Relaxed structures from a DFT study of one Li atom on free-standing graphene with a divacancy

They can include metastable forms and reference structures, such as a clean host or a free molecule. Learned potentials proposed many of the starting structures, and made any amorphous part.

A slab (C70Li), relaxed in r2SCAN+rVV10:
71
Lattice="14.7285 0 0 -7.3642 12.7552 0 0 0 14" pbc="T T F"
C 12.967 0.01 6.293
C 4.29 0.296 6.343
C 6.743 0.348 6.341
C 9.188 0.389 6.331
C 11.628 0.462 6.319
C 1.685 1.485 6.287
C 13.839 1.519 6.293
C 4.232 1.708 6.323
C 6.695 1.771 6.335
C 9.127 1.805 6.335
C 11.522 1.851 6.323
C 0.442 2.203 6.28
C 2.949 2.319 6.303
C 5.457 2.461 6.325
C 7.907 2.504 6.335
C 10.329 2.539 6.332
C 12.777 2.453 6.318
C 0.532 3.715 6.292
C 2.994 3.783 6.294
C -1.891 3.864 6.319
C 5.469 3.888 6.314
C 7.917 3.932 6.331
C 10.364 3.947 6.334
C -0.639 4.52 6.305
C 1.777 4.486 6.289
C 4.237 4.568 6.299
C 6.698 4.635 6.32
C 11.621 4.603 6.329
C 9.148 4.654 6.334
C -3.073 6.015 6.332
C -0.599 5.957 6.311
C 1.835 5.954 6.29
C 4.288 6.027 6.293
C 6.73 6.074 6.313
C 9.177 6.071 6.333
C -1.815 6.685 6.327
C 0.631 6.681 6.302
C 3.074 6.728 6.288
C 10.434 6.741 6.338
C 5.526 6.801 6.298
C 7.961 6.798 6.323
C -1.787 8.101 6.339
C 0.663 8.12 6.311
C -4.259 8.153 6.347
C 3.125 8.188 6.291
C 8.001 8.236 6.321
C 5.584 8.27 6.293
C -0.556 8.824 6.331
C 1.893 8.867 6.303
C 9.252 8.891 6.342
C 4.368 8.972 6.289
C 6.83 9.041 6.302
C -5.416 10.302 6.344
C -0.546 10.251 6.34
C 1.905 10.295 6.312
C 4.413 10.436 6.292
C 6.92 10.552 6.286
C 0.667 10.984 6.33
C 3.13 11.048 6.306
C -6.477 11.236 6.309
C 5.677 11.27 6.28
C -4.266 12.294 6.345
C -1.827 12.366 6.349
C 0.619 12.408 6.335
C 3.072 12.459 6.321
C -5.605 12.746 6.31
C -3.002 8.809 6.352
C -2.968 10.216 6.358
C -4.16 10.905 6.354
C -1.766 10.95 6.353
Li -0.004 0.01 7.72

A slab (C70Li), relaxed in r2SCAN+rVV10:
71
Lattice="14.7285 0 0 -7.3642 12.7552 0 0 0 14" pbc="T T F"
C 12.988 0.024 6.109
C 4.286 0.296 6.124
C 6.74 0.348 6.115
C 9.186 0.389 6.109
C 11.63 0.46 6.103
C 1.68 1.468 6.12
C 13.837 1.494 6.109
C 4.229 1.707 6.121
C 6.691 1.773 6.113
C 9.123 1.808 6.107
C 11.518 1.853 6.11
C 0.445 2.192 6.116
C 2.945 2.313 6.121
C 5.454 2.461 6.117
C 7.903 2.507 6.109
C 10.319 2.545 6.11
C 12.78 2.452 6.103
C 0.531 3.701 6.116
C 2.992 3.778 6.12
C -1.891 3.87 6.111
C 5.466 3.889 6.117
C 7.914 3.933 6.11
C 10.359 3.949 6.107
C -0.639 4.518 6.112
C 1.776 4.481 6.119
C 4.235 4.567 6.12
C 6.695 4.637 6.114
C 11.62 4.604 6.108
C 9.144 4.657 6.108
C -3.073 6.017 6.111
C -0.599 5.956 6.113
C 1.835 5.952 6.118
C 4.288 6.027 6.12
C 6.729 6.076 6.116
C 9.174 6.073 6.111
C -1.816 6.684 6.113
C 0.632 6.681 6.116
C 3.073 6.728 6.119
C 10.433 6.743 6.113
C 5.526 6.803 6.119
C 7.959 6.801 6.115
C -1.788 8.102 6.117
C 0.664 8.12 6.116
C -4.261 8.154 6.119
C 3.127 8.19 6.117
C 8 8.238 6.119
C 5.587 8.274 6.119
C -3.003 8.809 6.12
C -0.556 8.824 6.117
C 1.894 8.867 6.116
C 9.25 8.895 6.121
C 4.371 8.976 6.117
C 6.833 9.047 6.119
C -2.971 10.218 6.124
C -5.422 10.306 6.126
C -0.547 10.252 6.117
C 1.906 10.295 6.113
C 4.424 10.443 6.115
C 6.932 10.566 6.118
C -4.161 10.905 6.128
C -1.767 10.951 6.121
C 0.667 10.985 6.114
C 3.131 11.048 6.111
C -6.474 11.25 6.124
C 5.688 11.273 6.115
C -4.273 12.297 6.127
C -1.829 12.367 6.121
C 0.617 12.407 6.112
C 3.067 12.457 6.11
C -5.616 12.736 6.124
Li 12.66 1.193 7.897

A slab (C70Li), relaxed in r2SCAN+rVV10:
71
Lattice="14.7285 0 0 -7.3642 12.7552 0 0 0 14" pbc="T T F"
C 11.631 0.456 6.146
C 11.513 1.843 6.134
C 0.441 2.171 6.149
C 12.773 2.44 6.127
C 10.325 2.536 6.139
C -1.896 3.859 6.141
C 10.359 3.945 6.148
C 12.977 0.019 6.161
C 4.289 0.29 6.196
C 6.744 0.343 6.179
C 9.189 0.385 6.155
C 1.686 1.454 6.177
C 13.827 1.475 6.154
C 4.232 1.701 6.188
C 6.694 1.768 6.175
C 9.124 1.802 6.15
C 2.947 2.306 6.181
C 5.456 2.457 6.182
C 7.905 2.502 6.163
C 0.536 3.698 6.154
C 2.996 3.774 6.176
C 5.469 3.885 6.18
C 7.915 3.929 6.166
C -0.639 4.517 6.154
C 1.784 4.48 6.171
C 4.239 4.564 6.179
C 6.698 4.634 6.176
C 11.613 4.602 6.154
C 9.145 4.653 6.162
C -3.075 6.013 6.169
C -0.598 5.956 6.17
C 1.838 5.95 6.171
C 4.29 6.025 6.178
C 6.731 6.074 6.18
C 9.175 6.07 6.175
C -1.816 6.682 6.174
C 0.635 6.679 6.172
C 3.077 6.727 6.174
C 10.432 6.74 6.179
C 5.528 6.803 6.181
C 7.96 6.799 6.182
C -1.787 8.098 6.186
C 0.666 8.118 6.175
C -4.26 8.152 6.193
C 3.13 8.189 6.173
C 8.001 8.238 6.189
C 5.589 8.274 6.18
C -3.002 8.805 6.196
C -0.554 8.82 6.183
C 1.896 8.865 6.172
C 9.252 8.892 6.196
C 4.373 8.976 6.174
C 6.835 9.05 6.185
C -2.969 10.213 6.203
C -0.544 10.248 6.185
C -5.42 10.302 6.201
C 1.909 10.293 6.169
C 4.424 10.444 6.17
C 6.935 10.569 6.183
C -4.159 10.9 6.207
C -1.764 10.946 6.196
C 0.67 10.981 6.174
C 3.135 11.047 6.164
C -6.472 11.247 6.191
C 5.688 11.285 6.172
C -4.268 12.29 6.201
C -1.826 12.362 6.193
C 0.619 12.404 6.169
C 3.072 12.456 6.153
C -5.614 12.727 6.19
Li -0.72 2.902 7.873
